Relaxed structures: Fm-3m Pb(111) on C2/m MnPS3(001)

3 cells of Pb(111) on 1 of MnPS3(001), with [11-2] along [1-10]; the film is strained by −0.8% and −0.8% in the plane and +1.2% along its normal. The learned potential PET-MAD placed the film on the substrate, for up to three pairs of terminations. DFT then relaxed up to 6 Å on each side of the interface, with the rest of the substrate held and the rest of the film rigid, and the same atoms of each slab alone.

The interface (Mn6P6Pb15S18), relaxed in r2SCAN+rVV10:
45
Lattice="3.0137 -5.2192 0 6.0274 0 0 0 0 44.8" pbc="T T F"
S 3.032 -3.523 6.876
S 6.046 -1.696 6.876
S 3.108 0 6.884
P 5.069 0 7.396
Mn 5.066 -3.475 8.493
Mn 2.052 -1.744 8.493
P 5.063 0 9.591
S 7.1 -3.523 10.111
S 4.086 -1.696 10.111
S 0.997 0 10.102
S 5.019 -3.523 13.373
S 2.006 -1.696 13.373
S 5.095 0 13.381
P 1.029 0 13.893
Mn 7.054 -3.475 14.99
Mn 4.04 -1.744 14.99
P 1.023 0 16.087
S 3.06 -3.523 16.607
S 6.074 -1.696 16.607
S 2.985 0 16.599
S 7.013 -3.519 19.875
S 3.999 -1.708 19.871
S 1.05 -0.004 19.881
P 3.02 -0.004 20.386
Mn 3.017 -3.481 21.466
Mn 6.029 -1.748 21.466
P 3.018 -0.005 22.59
S 5.048 -3.518 23.103
S 2.034 -1.711 23.101
S 4.987 -0.005 23.104
Pb 7.64 -4.431 26.504
Pb 4.623 -2.695 26.499
Pb 1.607 -0.958 26.504
Pb 5.586 -4.444 29.246
Pb 2.574 -2.706 29.249
Pb 5.585 -0.968 29.248
Pb 3.512 -4.588 32.069
Pb 6.526 -2.848 32.069
Pb 3.512 -1.109 32.069
Pb 7.527 -4.588 35.02
Pb 4.513 -2.849 35.02
Pb 1.5 -1.109 35.02
Pb 5.525 -4.59 37.809
Pb 2.511 -2.85 37.809
Pb 5.525 -1.111 37.809

The strained slab of Fm-3m Pb(111) alone (Pb15), relaxed in r2SCAN+rVV10:
15
Lattice="3.0137 -5.2192 0 6.0274 0 0 0 0 25.6" pbc="T T F"
Pb 7.717 -4.339 7.182
Pb 4.703 -2.599 7.182
Pb 1.69 -0.859 7.182
Pb 5.659 -4.423 9.91
Pb 2.645 -2.684 9.91
Pb 5.659 -0.944 9.91
Pb 3.604 -4.51 12.789
Pb 6.617 -2.77 12.789
Pb 3.604 -1.031 12.789
Pb 7.619 -4.511 15.739
Pb 4.605 -2.771 15.739
Pb 1.592 -1.031 15.739
Pb 5.617 -4.512 18.529
Pb 2.603 -2.773 18.529
Pb 5.617 -1.033 18.529
